Relaxed surfaces of Cu4GeCo (P21/m)

Miller indices refer to the conventional cell with roughly a = 5.0 Å, b = 4.1 Å, c = 7.8 Å, beta = 118.7°. A slab's termination, or an adsorbate's site, needn't be the most stable one. Unless it was free, the lattice is the bulk crystal's, which may come from another functional.

A (100) slab (12 Co, 48 Cu and 12 Ge atoms), relaxed in r2SCAN:
72
Lattice="7.8979 0 0 -0.006 8.2445 0 0 0 25.6193" pbc="T T F"
Ge 1.257 1.065 7.099
Ge 1.254 5.187 7.099
Cu 3.927 1.068 7.152
Cu 6.526 1.062 7.236
Cu 3.924 5.19 7.152
Cu 6.523 5.184 7.236
Co 2.55 3.144 7.607
Cu 5.196 3.123 7.649
Cu 7.848 3.124 7.647
Cu 5.193 7.245 7.649
Cu 7.845 7.246 7.647
Co 2.547 7.267 7.607
Cu 5.21 1.054 9.231
Cu 5.207 5.176 9.231
Co 0.034 1.059 9.346
Cu 2.632 1.052 9.267
Co 0.031 5.181 9.346
Cu 2.629 5.174 9.267
Cu 3.9 3.109 9.83
Cu 6.507 3.111 9.776
Cu 3.897 7.231 9.83
Cu 6.504 7.234 9.776
Ge 1.3 3.107 9.91
Ge 1.297 7.23 9.91
Cu 4.018 1.025 11.429
Ge 6.595 1.006 11.401
Cu 4.015 5.148 11.429
Ge 6.592 5.128 11.401
Cu 1.414 1.006 11.48
Cu 1.411 5.128 11.48
Cu 5.259 3.086 12.014
Co 7.866 3.05 11.969
Cu 5.256 7.208 12.014
Co 7.863 7.172 11.969
Cu 2.688 3.075 12.057
Cu 2.685 7.197 12.057
Cu 0.196 1.017 13.605
Cu 2.768 1.028 13.563
Co 5.487 1.053 13.65
Cu 0.193 5.14 13.605
Cu 2.765 5.15 13.563
Co 5.484 5.175 13.65
Cu 4.041 3.097 14.139
Cu 4.038 7.219 14.139
Cu 1.437 3.077 14.191
Ge 6.758 3.097 14.218
Cu 1.434 7.2 14.191
Ge 6.755 7.219 14.218
Ge 4.156 0.996 15.709
Ge 4.153 5.118 15.709
Cu 1.555 0.994 15.789
Cu 6.846 0.992 15.843
Cu 1.552 5.116 15.789
Cu 6.843 5.114 15.843
Co 5.422 3.044 16.273
Co 5.419 7.167 16.273
Cu 0.246 3.049 16.388
Cu 2.824 3.051 16.352
Cu 0.243 7.171 16.388
Cu 2.821 7.173 16.352
Cu 0.26 0.98 17.97
Co 2.905 0.959 18.012
Cu 5.505 0.979 17.972
Cu 0.257 5.102 17.97
Co 2.902 5.081 18.012
Cu 5.502 5.101 17.972
Cu 6.827 3.041 18.383
Cu 6.824 7.163 18.383
Cu 1.528 3.035 18.467
Ge 4.198 3.038 18.52
Cu 1.525 7.157 18.467
Ge 4.195 7.16 18.52

A (010) slab (8 Co, 32 Cu and 8 Ge atoms), relaxed in r2SCAN:
48
Lattice="4.9859 0 0 1.1214 6.8879 0 0 0 28.595" pbc="T T F"
Ge 2.408 6.148 6.946
Cu 2.469 1.588 7.063
Cu 4.975 1.666 7.071
Cu 1.177 3.895 7.068
Cu 3.667 3.863 7.061
Co 4.925 6.236 7.195
Co 1.116 0.607 9.113
Cu 2.36 2.978 9.108
Cu 4.887 3.05 9.109
Cu 3.618 5.261 9.135
Ge 3.646 0.75 9.194
Cu 1.118 5.245 9.177
Cu 2.419 1.617 11.197
Cu 4.951 1.625 11.18
Cu 1.16 3.816 11.198
Cu 3.679 3.885 11.191
Ge 2.414 6.114 11.202
Co 4.934 6.234 11.247
Co 1.086 0.61 13.26
Ge 3.623 0.746 13.266
Cu 2.365 2.969 13.267
Cu 4.882 3.022 13.253
Cu 1.11 5.211 13.275
Cu 3.628 5.244 13.269
Cu 2.422 1.598 15.325
Cu 4.94 1.631 15.32
Cu 1.167 3.82 15.342
Cu 3.684 3.872 15.328
Ge 2.427 6.096 15.329
Co 4.964 6.232 15.335
Co 1.116 0.607 17.348
Ge 3.636 0.727 17.393
Cu 2.371 2.957 17.403
Cu 4.89 3.026 17.396
Cu 1.099 5.217 17.415
Cu 3.63 5.225 17.398
Cu 4.932 1.597 19.418
Ge 2.403 6.092 19.401
Cu 2.432 1.581 19.46
Cu 1.163 3.791 19.486
Cu 3.69 3.864 19.486
Co 4.934 6.235 19.481
Co 1.124 0.605 21.4
Cu 4.872 2.947 21.527
Cu 2.383 2.979 21.534
Cu 1.075 5.175 21.524
Cu 3.581 5.254 21.532
Ge 3.641 0.693 21.649

A (001) slab (8 Co, 32 Cu and 8 Ge atoms), relaxed in r2SCAN:
48
Lattice="4.9859 0 0 0.0289 8.2444 0 0 0 26.6472" pbc="T T F"
Ge 2.538 0.986 7.241
Ge 2.553 5.108 7.241
Co 0.031 0.985 7.326
Co 0.045 5.107 7.326
Cu 1.285 3.047 8.047
Cu 3.775 3.047 8.031
Cu 1.3 7.169 8.047
Cu 3.79 7.169 8.031
Cu 1.261 0.986 9.49
Cu 3.754 0.986 9.532
Cu 1.275 5.108 9.49
Cu 3.769 5.109 9.532
Cu 2.532 3.044 10.308
Cu 4.992 3.042 10.293
Cu 2.546 7.166 10.308
Cu 5.007 7.164 10.293
Cu 2.515 0.983 11.72
Cu 4.983 0.984 11.709
Cu 2.53 5.105 11.72
Cu 4.998 5.106 11.709
Ge 1.259 3.12 12.569
Ge 1.273 7.243 12.569
Co 3.754 2.995 12.674
Co 3.768 7.117 12.674
Co 1.247 1.127 13.974
Co 1.261 5.249 13.974
Ge 3.741 1.002 14.078
Ge 3.756 5.124 14.078
Cu 0.017 3.138 14.938
Cu 2.485 3.139 14.927
Cu 0.031 7.26 14.938
Cu 2.5 7.261 14.927
Cu 2.469 1.078 16.34
Cu 2.483 5.201 16.34
Cu 0.008 1.08 16.354
Cu 0.023 5.203 16.354
Cu 1.246 3.136 17.115
Cu 1.26 7.258 17.115
Cu 3.739 3.136 17.158
Cu 3.754 7.258 17.158
Cu 1.225 1.076 18.616
Cu 3.715 1.075 18.601
Cu 1.24 5.198 18.616
Cu 3.729 5.197 18.601
Co 4.97 3.137 19.321
Co 4.984 7.259 19.321
Ge 2.462 3.137 19.407
Ge 2.477 7.259 19.407

A (10-1) slab (12 Co, 48 Cu and 12 Ge atoms), relaxed in r2SCAN:
72
Lattice="6.9786 0 0 -0.0275 8.2444 0 0 0 28.3087" pbc="T T F"
Cu 5.17 3.076 7.181
Cu 5.157 7.198 7.181
Cu 3.888 1.016 7.461
Cu 3.875 5.139 7.461
Ge 0.56 3.089 7.775
Ge 0.546 7.211 7.775
Co 6.215 1.015 8.34
Co 6.201 5.137 8.34
Cu 2.993 3.083 8.539
Cu 2.98 7.206 8.539
Cu 1.647 1.022 8.803
Cu 1.633 5.144 8.803
Cu 5.314 3.091 9.584
Cu 5.3 7.213 9.584
Cu 3.931 1.034 9.836
Cu 3.917 5.156 9.836
Co 0.788 3.098 10.215
Co 0.774 7.22 10.215
Ge 6.432 1.03 10.699
Ge 6.419 5.152 10.699
Cu 3.278 3.1 11.104
Cu 3.265 7.222 11.104
Cu 1.939 1.043 11.346
Cu 1.925 5.165 11.346
Cu 5.754 3.103 12.042
Cu 5.741 7.225 12.042
Cu 4.405 1.031 12.265
Cu 4.391 5.153 12.265
Ge 1.32 3.108 12.734
Ge 1.306 7.23 12.734
Co 6.955 1.068 13.12
Co 6.942 5.19 13.12
Cu 3.777 3.074 13.61
Cu 3.763 7.196 13.61
Cu 2.405 1.001 13.848
Cu 2.391 5.123 13.848
Cu 6.162 3.091 14.461
Cu 6.149 7.214 14.461
Cu 4.79 1.018 14.699
Cu 4.777 5.141 14.699
Co 1.612 3.024 15.188
Co 1.598 7.147 15.188
Ge 0.269 0.985 15.575
Ge 0.255 5.107 15.575
Cu 4.163 3.062 16.044
Cu 4.149 7.184 16.044
Cu 2.813 0.99 16.267
Cu 2.799 5.112 16.267
Cu 6.628 3.05 16.963
Cu 6.615 7.172 16.963
Cu 5.289 0.993 17.205
Cu 5.275 5.115 17.205
Ge 2.135 3.062 17.609
Ge 2.121 7.185 17.609
Co 0.801 0.994 18.094
Co 0.787 5.117 18.094
Cu 4.636 3.059 18.473
Cu 4.623 7.181 18.473
Cu 3.253 1.002 18.725
Cu 3.24 5.124 18.725
Cu 6.92 3.07 19.505
Cu 6.906 7.193 19.505
Cu 5.574 1.009 19.77
Cu 5.56 5.131 19.77
Co 2.352 3.077 19.968
Co 2.338 7.2 19.968
Ge 1.028 1.004 20.534
Ge 1.015 5.126 20.534
Cu 4.679 3.076 20.848
Cu 4.665 7.198 20.848
Cu 3.397 1.017 21.128
Cu 3.383 5.139 21.128
